Relaxed surfaces of LiTi2Cu3O6 (C2/m)

Miller indices refer to the conventional cell with roughly a = 5.2 Å, b = 8.9 Å, c = 6.0 Å, beta = 106.6°. A slab's termination, or an adsorbate's site, needn't be the most stable one. Unless it was free, the lattice is the bulk crystal's, which may come from another functional.

A (100) slab (12 Cu, 4 Li, 24 O and 8 Ti atoms), relaxed in r2SCAN:
48
Lattice="5.9687 0 0 0 8.9558 0 0 0 23.3106" pbc="T T F"
O 2.029 2.838 7.348
O 2.029 6.118 7.348
O 2.245 0 7.74
O 5.818 0 7.656
Cu 4.032 0 7.813
Li 1.104 4.478 7.882
Cu 3.725 2.776 8.012
Cu 3.725 6.18 8.012
Ti 1.086 1.493 8.058
Ti 1.086 7.462 8.058
O 5.5 2.739 8.464
O 5.5 6.217 8.464
O 1.253 1.543 9.92
O 1.253 7.413 9.92
O 1.106 4.478 9.968
Ti 5.824 2.97 10.324
Ti 5.824 5.986 10.324
Cu 2.875 4.478 10.401
Cu 2.993 1.51 10.505
Cu 2.993 7.446 10.505
Li 0.066 0 10.604
O 4.671 4.478 10.755
O 4.732 1.554 11.051
O 4.732 7.401 11.051
O 0.484 2.923 12.26
O 0.484 6.032 12.26
O 0.546 0 12.556
Li 5.15 4.478 12.707
Cu 2.223 2.968 12.805
Cu 2.223 5.988 12.805
Cu 2.341 0 12.91
Ti 5.361 1.508 12.987
Ti 5.361 7.448 12.987
O 4.111 0 13.342
O 3.963 2.935 13.39
O 3.963 6.021 13.39
O 5.685 1.739 14.847
O 5.685 7.217 14.847
Cu 1.492 1.702 15.298
Ti 4.131 2.984 15.252
Ti 4.131 5.971 15.252
Cu 1.492 7.253 15.298
Li 4.112 0 15.429
Cu 1.184 4.478 15.497
O 2.972 4.478 15.57
O 5.367 4.478 15.654
O 3.188 1.64 15.962
O 3.188 7.316 15.962

A (100) slab with CO added as an adsorbate (1 C, 24 Cu, 8 Li, 49 O and 16 Ti atoms), relaxed in r2SCAN with the first 48 atoms held:
98
Lattice="5.9687 8.9558 0 -5.9687 8.9558 0 0 0 23.3106" pbc="T T F"
O -3.94 6.118 6.098
O 2.029 6.118 6.098
O -3.94 11.793 6.098
O 2.029 11.793 6.098
O -0.151 8.956 6.406
O 5.818 8.956 6.406
O -3.724 8.956 6.49
O 2.245 8.956 6.49
Li 1.104 4.478 6.632
Cu -1.937 8.956 6.563
Cu 4.032 8.956 6.563
Li 1.104 13.434 6.632
Cu -2.244 6.18 6.762
Cu 3.725 6.18 6.762
Ti -4.883 7.462 6.808
Ti 1.086 7.462 6.808
Ti -4.883 10.449 6.808
Ti 1.086 10.449 6.808
Cu -2.244 11.731 6.762
Cu 3.725 11.731 6.762
O -0.469 2.739 7.214
O -0.469 6.217 7.214
O -0.469 11.694 7.214
O -0.469 15.173 7.214
O 1.106 4.478 8.718
O -4.716 7.413 8.67
O 1.253 7.413 8.67
O -4.716 10.499 8.67
O 1.253 10.499 8.67
O 1.106 13.434 8.718
Ti -0.145 2.97 9.074
Ti -0.145 5.986 9.074
Ti -0.145 11.926 9.074
Ti -0.145 14.942 9.074
Cu 2.875 4.478 9.151
Cu 2.875 13.434 9.151
Cu -2.975 7.446 9.255
Cu 2.993 7.446 9.255
Cu -2.975 10.466 9.255
Cu 2.993 10.466 9.255
Li -5.903 8.956 9.354
Li 0.066 8.956 9.354
O -1.298 4.478 9.505
O -1.298 13.434 9.505
O -1.237 7.401 9.801
O 4.732 7.401 9.801
O -1.237 10.51 9.801
O 4.732 10.51 9.801
O 0.482 2.92 11.007
O 0.48 6.037 11.01
O 0.488 11.881 11.013
O 0.484 14.985 11.013
O -5.426 8.954 11.308
O 0.543 8.954 11.312
Li -0.818 13.432 11.446
Li -0.79 4.479 11.469
Cu 2.234 6.015 11.487
Cu -3.735 11.888 11.496
Cu -3.743 5.985 11.551
Cu 2.23 11.925 11.554
Ti -0.616 1.508 11.737
Ti -0.62 7.451 11.737
Cu -3.631 8.96 11.663
Cu 2.341 8.962 11.651
Ti -0.601 16.399 11.749
Ti -0.6 10.472 11.754
O -2.003 6.016 12.14
O 3.951 6.022 12.114
O -1.86 8.954 12.096
O 4.108 8.957 12.094
O -2.014 11.887 12.116
O 3.972 11.897 12.145
O -0.286 1.731 13.602
O -0.292 7.224 13.605
O -0.307 10.721 13.601
O -0.313 16.146 13.6
Ti -1.815 2.996 14.008
Ti -1.843 5.951 14.003
Cu -4.492 10.579 14.047
Ti -1.93 11.971 13.981
Ti -1.919 14.889 13.973
Cu -4.502 7.236 14.051
Cu 1.461 7.307 14.095
Cu 1.473 10.685 14.052
O 2.82 4.472 14.197
Li -1.871 8.948 14.178
Li 4.096 8.957 14.176
Cu 1.133 13.433 14.248
O 2.94 13.427 14.285
O -0.572 4.481 14.401
O -0.676 13.434 14.415
O -2.797 7.293 14.708
O 3.162 7.303 14.727
O -2.806 10.595 14.717
O 3.18 10.617 14.704
Cu 1.119 4.858 15.212
C 1.462 5.431 16.869
O 1.674 5.834 17.91

A (100) slab with CO added as an adsorbate (1 C, 24 Cu, 8 Li, 49 O and 16 Ti atoms), relaxed in r2SCAN with the first 48 atoms held:
98
Lattice="5.9687 8.9558 0 -5.9687 8.9558 0 0 0 23.3106" pbc="T T F"
O -3.94 6.118 6.098
O 2.029 6.118 6.098
O -3.94 11.793 6.098
O 2.029 11.793 6.098
O -0.151 8.956 6.406
O 5.818 8.956 6.406
O -3.724 8.956 6.49
O 2.245 8.956 6.49
Li 1.104 4.478 6.632
Cu -1.937 8.956 6.563
Cu 4.032 8.956 6.563
Li 1.104 13.434 6.632
Cu -2.244 6.18 6.762
Cu 3.725 6.18 6.762
Ti -4.883 7.462 6.808
Ti 1.086 7.462 6.808
Ti -4.883 10.449 6.808
Ti 1.086 10.449 6.808
Cu -2.244 11.731 6.762
Cu 3.725 11.731 6.762
O -0.469 2.739 7.214
O -0.469 6.217 7.214
O -0.469 11.694 7.214
O -0.469 15.173 7.214
O 1.106 4.478 8.718
O -4.716 7.413 8.67
O 1.253 7.413 8.67
O -4.716 10.499 8.67
O 1.253 10.499 8.67
O 1.106 13.434 8.718
Ti -0.145 2.97 9.074
Ti -0.145 5.986 9.074
Ti -0.145 11.926 9.074
Ti -0.145 14.942 9.074
Cu 2.875 4.478 9.151
Cu 2.875 13.434 9.151
Cu -2.975 7.446 9.255
Cu 2.993 7.446 9.255
Cu -2.975 10.466 9.255
Cu 2.993 10.466 9.255
Li -5.903 8.956 9.354
Li 0.066 8.956 9.354
O -1.298 4.478 9.505
O -1.298 13.434 9.505
O -1.237 7.401 9.801
O 4.732 7.401 9.801
O -1.237 10.51 9.801
O 4.732 10.51 9.801
O 0.488 2.92 11.007
O 0.477 6.028 11.012
O 0.478 11.883 11.012
O 0.487 14.992 11.008
O -5.424 8.955 11.334
O 0.545 8.955 11.303
Li -0.822 4.485 11.452
Cu -3.733 5.977 11.511
Cu 2.217 5.977 11.55
Cu -3.731 11.937 11.505
Li -0.822 13.426 11.453
Cu -3.622 8.954 11.632
Cu 2.218 11.933 11.55
Ti -0.616 1.521 11.748
Ti -0.612 7.447 11.738
Cu 2.341 8.957 11.655
Ti -0.611 10.464 11.738
Ti -0.618 16.392 11.747
O -2.015 6.041 12.146
O 3.956 6.007 12.133
O -1.862 8.955 12.09
O 4.108 8.956 12.113
O -2.015 11.869 12.146
O 3.957 11.904 12.134
O -0.267 1.812 13.576
O -0.286 7.23 13.597
O -0.284 10.682 13.597
O -0.274 16.103 13.579
Ti -1.84 3.006 13.999
Ti -1.852 5.984 14.017
Ti -1.852 11.924 14.017
Ti -1.845 14.902 13.999
Cu 1.486 7.233 14.055
Cu 1.489 10.677 14.054
Li -1.754 8.954 14.188
Li 3.993 8.953 14.17
Cu 1.155 4.503 14.268
O 2.941 4.452 14.28
Cu -4.546 7.492 14.33
Cu 1.156 13.412 14.263
O 2.942 13.455 14.279
Cu -4.555 10.374 14.359
O -0.628 13.415 14.447
O -0.628 4.498 14.453
O 3.184 7.288 14.722
O 3.187 10.621 14.721
O -2.742 7.327 14.764
O -2.742 10.581 14.761
C -4.967 8.939 15.674
O -5.121 8.904 16.812

A (100) slab (24 Cu, 8 Li, 48 O and 16 Ti atoms), relaxed in r2SCAN with the first 48 atoms held:
96
Lattice="5.9687 8.9558 0 -5.9687 8.9558 0 0 0 23.3106" pbc="T T F"
O -3.94 6.118 6.098
O 2.029 6.118 6.098
O -3.94 11.793 6.098
O 2.029 11.793 6.098
O -0.151 8.956 6.406
O 5.818 8.956 6.406
O -3.724 8.956 6.49
O 2.245 8.956 6.49
Li 1.104 4.478 6.632
Cu -1.937 8.956 6.563
Cu 4.032 8.956 6.563
Li 1.104 13.434 6.632
Cu -2.244 6.18 6.762
Cu 3.725 6.18 6.762
Ti -4.883 7.462 6.808
Ti 1.086 7.462 6.808
Ti -4.883 10.449 6.808
Ti 1.086 10.449 6.808
Cu -2.244 11.731 6.762
Cu 3.725 11.731 6.762
O -0.469 2.739 7.214
O -0.469 6.217 7.214
O -0.469 11.694 7.214
O -0.469 15.173 7.214
O 1.106 4.478 8.718
O -4.716 7.413 8.67
O 1.253 7.413 8.67
O -4.716 10.499 8.67
O 1.253 10.499 8.67
O 1.106 13.434 8.718
Ti -0.145 2.97 9.074
Ti -0.145 5.986 9.074
Ti -0.145 11.926 9.074
Ti -0.145 14.942 9.074
Cu 2.875 4.478 9.151
Cu 2.875 13.434 9.151
Cu -2.975 7.446 9.255
Cu 2.993 7.446 9.255
Cu -2.975 10.466 9.255
Cu 2.993 10.466 9.255
Li -5.903 8.956 9.354
Li 0.066 8.956 9.354
O -1.298 4.478 9.505
O -1.298 13.434 9.505
O -1.237 7.401 9.801
O 4.732 7.401 9.801
O -1.237 10.51 9.801
O 4.732 10.51 9.801
O 0.483 2.924 11.01
O 0.484 6.033 11.01
O 0.483 11.88 11.011
O 0.484 14.988 11.01
O -5.424 8.956 11.305
O 0.545 8.956 11.305
Li -0.817 4.477 11.457
Li -0.815 13.434 11.458
Cu -3.746 5.99 11.555
Cu 2.223 5.99 11.556
Cu -3.747 11.923 11.556
Cu 2.221 11.922 11.557
Ti -0.609 1.508 11.737
Ti -0.608 7.448 11.737
Cu -3.628 8.955 11.66
Cu 2.341 8.955 11.659
Ti -0.61 10.464 11.737
Ti -0.607 16.403 11.737
O -2.005 6.02 12.14
O 3.963 6.02 12.14
O -1.858 8.956 12.093
O 4.11 8.956 12.092
O -2.007 11.891 12.14
O 3.962 11.891 12.14
O -0.284 1.74 13.597
O -0.284 7.215 13.597
O -0.285 10.696 13.598
O -0.284 16.172 13.599
Ti -1.839 2.984 14.002
Ti -1.839 5.971 14.002
Cu -4.478 7.255 14.048
Cu 1.491 7.253 14.047
Cu -4.478 10.658 14.047
Cu 1.49 10.66 14.049
Ti -1.84 11.94 14.002
Ti -1.838 14.928 14.002
Cu 1.185 4.478 14.247
Li -1.859 8.956 14.182
Li 4.111 8.954 14.18
Cu 1.184 13.433 14.246
O 2.972 4.479 14.323
O 2.971 13.434 14.322
O -0.601 4.478 14.401
O -0.602 13.434 14.401
O -2.783 7.315 14.712
O 3.186 7.316 14.713
O -2.783 10.597 14.713
O 3.187 10.597 14.713

A (100) slab (24 Cu, 8 Li, 48 O and 16 Ti atoms), relaxed in HSE06+D4 with the first 48 atoms held:
96
Lattice="5.9687 8.9558 0 -5.9687 8.9558 0 0 0 23.3106" pbc="T T F"
O -3.94 6.118 6.098
O 2.029 6.118 6.098
O -3.94 11.793 6.098
O 2.029 11.793 6.098
O -0.151 8.956 6.406
O 5.818 8.956 6.406
O -3.724 8.956 6.49
O 2.245 8.956 6.49
Li 1.104 4.478 6.632
Cu -1.937 8.956 6.563
Cu 4.032 8.956 6.563
Li 1.104 13.434 6.632
Cu -2.244 6.18 6.762
Cu 3.725 6.18 6.762
Ti -4.883 7.462 6.808
Ti 1.086 7.462 6.808
Ti -4.883 10.449 6.808
Ti 1.086 10.449 6.808
Cu -2.244 11.731 6.762
Cu 3.725 11.731 6.762
O -0.469 2.739 7.214
O -0.469 6.217 7.214
O -0.469 11.694 7.214
O -0.469 15.173 7.214
O 1.106 4.478 8.718
O -4.716 7.413 8.67
O 1.253 7.413 8.67
O -4.716 10.499 8.67
O 1.253 10.499 8.67
O 1.106 13.434 8.718
Ti -0.145 2.97 9.074
Ti -0.145 5.986 9.074
Ti -0.145 11.926 9.074
Ti -0.145 14.942 9.074
Cu 2.875 4.478 9.151
Cu 2.875 13.434 9.151
Cu -2.975 7.446 9.255
Cu 2.993 7.446 9.255
Cu -2.975 10.466 9.255
Cu 2.993 10.466 9.255
Li -5.903 8.956 9.354
Li 0.066 8.956 9.354
O -1.298 4.478 9.505
O -1.298 13.434 9.505
O -1.237 7.401 9.801
O 4.732 7.401 9.801
O -1.237 10.51 9.801
O 4.732 10.51 9.801
O 0.452 2.912 10.992
O 0.452 6.044 10.992
O 0.452 11.868 10.992
O 0.452 15 10.992
O -5.456 8.956 11.319
O 0.512 8.956 11.319
Li -0.847 4.478 11.421
Li -0.847 13.434 11.421
Cu -3.771 5.984 11.535
Cu 2.198 5.984 11.535
Cu -3.771 11.928 11.535
Cu 2.198 11.928 11.535
Ti -0.641 1.505 11.719
Ti -0.641 7.451 11.719
Cu -3.652 8.956 11.669
Cu 2.317 8.956 11.669
Ti -0.641 10.461 11.719
Ti -0.641 16.407 11.719
O -2.022 6.039 12.119
O 3.946 6.039 12.119
O -1.868 8.956 12.077
O 4.1 8.956 12.077
O -2.022 11.872 12.119
O 3.946 11.872 12.119
O -0.304 1.772 13.552
O -0.304 7.184 13.552
O -0.304 10.728 13.552
O -0.304 16.14 13.552
Ti -1.863 2.992 13.968
Ti -1.863 5.963 13.968
Ti -1.863 11.948 13.968
Ti -1.863 14.919 13.968
Cu -4.516 7.281 14.101
Cu 1.453 7.281 14.101
Cu -4.516 10.631 14.101
Cu 1.453 10.631 14.101
Cu 1.12 4.478 14.239
O 2.921 4.478 14.174
Li -1.928 8.956 14.185
Li 4.041 8.956 14.185
Cu 1.12 13.434 14.239
O 2.921 13.434 14.174
O -0.675 4.478 14.436
O -0.675 13.434 14.436
O -2.78 7.289 14.7
O 3.189 7.289 14.7
O -2.78 10.623 14.7
O 3.189 10.623 14.7

A (100) slab with CO added as an adsorbate (1 C, 24 Cu, 8 Li, 49 O and 16 Ti atoms), relaxed in HSE06+D4 with the first 48 atoms held:
98
Lattice="5.9687 8.9558 0 -5.9687 8.9558 0 0 0 23.3106" pbc="T T F"
O -3.94 6.118 6.098
O 2.029 6.118 6.098
O -3.94 11.793 6.098
O 2.029 11.793 6.098
O -0.151 8.956 6.406
O 5.818 8.956 6.406
O -3.724 8.956 6.49
O 2.245 8.956 6.49
Li 1.104 4.478 6.632
Cu -1.937 8.956 6.563
Cu 4.032 8.956 6.563
Li 1.104 13.434 6.632
Cu -2.244 6.18 6.762
Cu 3.725 6.18 6.762
Ti -4.883 7.462 6.808
Ti 1.086 7.462 6.808
Ti -4.883 10.449 6.808
Ti 1.086 10.449 6.808
Cu -2.244 11.731 6.762
Cu 3.725 11.731 6.762
O -0.469 2.739 7.214
O -0.469 6.217 7.214
O -0.469 11.694 7.214
O -0.469 15.173 7.214
O 1.106 4.478 8.718
O -4.716 7.413 8.67
O 1.253 7.413 8.67
O -4.716 10.499 8.67
O 1.253 10.499 8.67
O 1.106 13.434 8.718
Ti -0.145 2.97 9.074
Ti -0.145 5.986 9.074
Ti -0.145 11.926 9.074
Ti -0.145 14.942 9.074
Cu 2.875 4.478 9.151
Cu 2.875 13.434 9.151
Cu -2.975 7.446 9.255
Cu 2.993 7.446 9.255
Cu -2.975 10.466 9.255
Cu 2.993 10.466 9.255
Li -5.903 8.956 9.354
Li 0.066 8.956 9.354
O -1.298 4.478 9.505
O -1.298 13.434 9.505
O -1.237 7.401 9.801
O 4.732 7.401 9.801
O -1.237 10.51 9.801
O 4.732 10.51 9.801
O 0.448 2.91 10.997
O 0.451 6.046 11
O 0.447 11.872 10.996
O 0.458 14.992 10.986
O -5.46 8.956 11.335
O 0.51 8.959 11.322
Li -0.844 4.48 11.425
Li -0.847 13.432 11.415
Cu -3.757 5.962 11.485
Cu 2.201 5.98 11.53
Cu -3.773 11.935 11.528
Cu 2.195 11.937 11.527
Cu -3.651 8.974 11.629
Ti -0.656 1.502 11.719
Ti -0.645 7.451 11.716
Cu 2.318 8.95 11.657
Ti -0.647 10.466 11.719
Ti -0.623 16.386 11.74
O -2.026 6.044 12.101
O 3.949 6.028 12.113
O 4.098 8.95 12.094
O -1.875 8.963 12.063
O -2.027 11.881 12.118
O 3.941 11.884 12.112
O -0.262 16.068 13.529
O -0.332 1.783 13.556
O -0.343 7.21 13.566
O -0.333 10.725 13.557
Ti -1.888 3.023 13.963
Ti -1.917 5.993 13.955
Ti -1.891 11.953 13.972
Ti -1.856 14.919 13.96
O 2.892 4.482 14.148
Cu 1.428 7.276 14.1
Li -1.947 8.945 14.109
Li 3.943 8.987 14.124
Cu -4.547 10.653 14.1
Cu 1.423 10.656 14.109
O 2.877 13.457 14.145
Cu 1.087 4.49 14.234
Cu 1.08 13.43 14.261
O -0.712 4.492 14.444
O -0.712 13.421 14.487
O -2.905 7.291 14.59
O 3.181 7.29 14.68
O -2.813 10.617 14.694
O 3.16 10.654 14.703
Cu -4.785 7.715 14.803
C -5.384 8.603 16.285
O -5.7 9.151 17.217

A (100) slab with CO added as an adsorbate (1 C, 24 Cu, 8 Li, 49 O and 16 Ti atoms), relaxed in HSE06+D4 with the first 48 atoms held:
98
Lattice="5.9687 8.9558 0 -5.9687 8.9558 0 0 0 23.3106" pbc="T T F"
O -3.94 6.118 6.098
O 2.029 6.118 6.098
O -3.94 11.793 6.098
O 2.029 11.793 6.098
O -0.151 8.956 6.406
O 5.818 8.956 6.406
O -3.724 8.956 6.49
O 2.245 8.956 6.49
Li 1.104 4.478 6.632
Cu -1.937 8.956 6.563
Cu 4.032 8.956 6.563
Li 1.104 13.434 6.632
Cu -2.244 6.18 6.762
Cu 3.725 6.18 6.762
Ti -4.883 7.462 6.808
Ti 1.086 7.462 6.808
Ti -4.883 10.449 6.808
Ti 1.086 10.449 6.808
Cu -2.244 11.731 6.762
Cu 3.725 11.731 6.762
O -0.469 2.739 7.214
O -0.469 6.217 7.214
O -0.469 11.694 7.214
O -0.469 15.173 7.214
O 1.106 4.478 8.718
O -4.716 7.413 8.67
O 1.253 7.413 8.67
O -4.716 10.499 8.67
O 1.253 10.499 8.67
O 1.106 13.434 8.718
Ti -0.145 2.97 9.074
Ti -0.145 5.986 9.074
Ti -0.145 11.926 9.074
Ti -0.145 14.942 9.074
Cu 2.875 4.478 9.151
Cu 2.875 13.434 9.151
Cu -2.975 7.446 9.255
Cu 2.993 7.446 9.255
Cu -2.975 10.466 9.255
Cu 2.993 10.466 9.255
Li -5.903 8.956 9.354
Li 0.066 8.956 9.354
O -1.298 4.478 9.505
O -1.298 13.434 9.505
O -1.237 7.401 9.801
O 4.732 7.401 9.801
O -1.237 10.51 9.801
O 4.732 10.51 9.801
O 0.451 2.911 10.991
O 0.449 6.045 10.993
O 0.456 11.869 10.996
O 0.453 14.997 10.997
O -5.462 8.956 11.319
O 0.508 8.954 11.321
Li -0.804 4.479 11.442
Li -0.839 13.432 11.415
Cu -3.766 5.973 11.528
Cu 2.202 5.989 11.499
Cu -3.765 11.921 11.502
Cu 2.205 11.938 11.529
Ti -0.65 1.507 11.714
Ti -0.653 7.452 11.714
Cu -3.654 8.953 11.656
Cu 2.315 8.959 11.657
Ti -0.638 10.468 11.727
Ti -0.638 16.403 11.725
O -2.019 6.028 12.115
O 3.94 6.034 12.095
O -1.873 8.954 12.082
O 4.096 8.958 12.083
O -2.026 11.875 12.097
O 3.952 11.882 12.118
O -0.305 1.773 13.55
O -0.31 7.185 13.552
O -0.326 10.741 13.553
O -0.334 16.127 13.554
Ti -1.927 11.977 13.949
Ti -1.925 14.885 13.941
Ti -1.844 3.001 13.968
Ti -1.859 5.945 13.964
O 2.819 4.473 14.09
Cu -4.537 7.255 14.096
Cu 1.431 7.299 14.108
Cu -4.533 10.63 14.106
Cu 1.438 10.654 14.095
Li 4.024 8.945 14.156
Li -1.954 8.956 14.151
Cu 1.094 13.433 14.238
O 2.91 13.428 14.177
O -0.637 4.477 14.398
O -0.721 13.436 14.428
O -2.792 7.273 14.684
O 3.155 7.266 14.712
O -2.807 10.637 14.707
O 3.183 10.63 14.683
Cu 1.106 4.719 15.162
C 1.563 5.185 16.863
O 1.866 5.506 17.9
